Relaxed structures: Fm-3m K2PtCl6(100) on Fm-3m RbCl(100)

1 cell of K2PtCl6(100) on 2 of RbCl(100), with [01-1] along [001]; the film is strained by −4.1% and −4.1% in the plane and +4.1% along its normal. The learned potential PET-MAD placed the film on the substrate, for up to three pairs of terminations. DFT then relaxed up to 6 Å on each side of the interface, with the rest of the substrate held and the rest of the film rigid, and the same atoms of each slab alone.

The interface (36 Cl, 8 K, 4 Pt and 12 Rb atoms), relaxed in r2SCAN+rVV10:
60
Lattice="4.634 4.634 0 -4.634 4.634 0 0 0 51.84" pbc="T T F"
Cl -0.005 0.005 6.53
Rb -2.32 2.321 6.533
Rb 2.314 2.321 6.533
Cl -0.005 4.639 6.53
Rb 0.008 0.008 9.791
Cl -2.314 2.324 9.781
Cl 2.32 2.324 9.781
Rb 0.008 4.642 9.791
Cl 0 0 13.076
Rb -2.317 2.317 13.076
Rb 2.317 2.317 13.076
Cl 0 4.634 13.076
Rb 0 0 16.352
Cl -2.317 2.317 16.352
Cl 2.317 2.317 16.352
Rb 0 4.634 16.352
Rb 2.215 2.239 19.612
Rb -2.276 2.299 19.632
Cl 0 4.66 19.622
Cl -0.066 9.142 19.665
Rb 0.032 4.811 22.836
Cl 2.022 2.131 22.855
Cl -2.117 2.389 22.909
Rb -0.14 8.972 22.92
Cl 2.097 4.542 25.465
K -0.283 2.271 25.702
Pt 2.05 4.554 27.799
Cl -0.261 4.767 27.752
Cl -0.275 8.98 27.806
Cl 1.857 2.244 27.859
Cl 2.242 6.864 27.867
Cl 2.021 4.551 30.119
K -0.285 6.86 30.295
K -0.271 2.209 30.352
Cl -2.583 4.528 30.515
Cl -0.28 4.346 32.841
Pt -2.588 4.53 32.838
Cl 4.372 4.712 32.839
Cl -2.403 6.838 32.837
Cl 1.865 6.856 32.838
Cl -2.589 4.532 35.17
K -0.274 2.213 35.356
K -0.273 6.849 35.356
Cl 2.046 4.53 35.536
Cl 1.865 2.222 37.868
Pt 2.046 4.53 37.869
Cl -0.262 4.712 37.869
Cl 2.231 6.838 37.867
Cl -0.28 8.98 37.871
Cl 2.043 4.529 40.201
K -0.279 2.211 40.43
K -0.278 6.845 40.375
Cl -2.589 4.532 40.61
Cl 2.076 2.213 42.902
Pt -2.589 4.528 42.937
Cl -0.269 4.465 42.915
Cl 4.358 4.584 42.919
Cl 2.014 6.84 42.893
K -0.27 6.843 44.927
Cl -2.588 4.525 45.295

The strained slab of Fm-3m K2PtCl6(100) alone (24 Cl, 8 K and 4 Pt atoms), relaxed in r2SCAN+rVV10:
36
Lattice="4.634 4.634 0 -4.634 4.634 0 0 0 33.6" pbc="T T F"
Cl 2.037 4.52 6.878
K -0.281 2.204 7.257
Pt 2.039 4.518 9.225
Cl 4.354 4.454 9.248
Cl 1.999 2.202 9.27
Cl -0.277 4.58 9.255
Cl 2.079 6.833 9.277
Cl 2.042 4.514 11.551
K -0.277 6.832 11.732
K -0.278 2.198 11.774
Cl -2.592 4.517 11.959
Cl -0.284 4.333 14.288
Pt -2.591 4.517 14.286
Cl 4.368 4.698 14.286
Cl -2.406 6.824 14.284
Cl 1.861 6.843 14.285
Cl -2.592 4.519 16.617
K -0.278 2.2 16.803
K -0.277 6.836 16.804
Cl 2.042 4.517 16.984
Cl 1.861 2.209 19.316
Pt 2.043 4.517 19.316
Cl -0.266 4.698 19.316
Cl 2.228 6.824 19.314
Cl -0.284 8.967 19.319
Cl 2.039 4.516 21.648
K -0.281 6.832 21.822
K -0.282 2.198 21.877
Cl -2.593 4.518 22.057
Cl 2.073 2.2 24.35
Cl 2.01 6.827 24.34
Pt -2.592 4.515 24.385
Cl -0.273 4.452 24.362
Cl 4.354 4.571 24.366
K -0.274 6.83 26.374
Cl -2.592 4.512 26.743
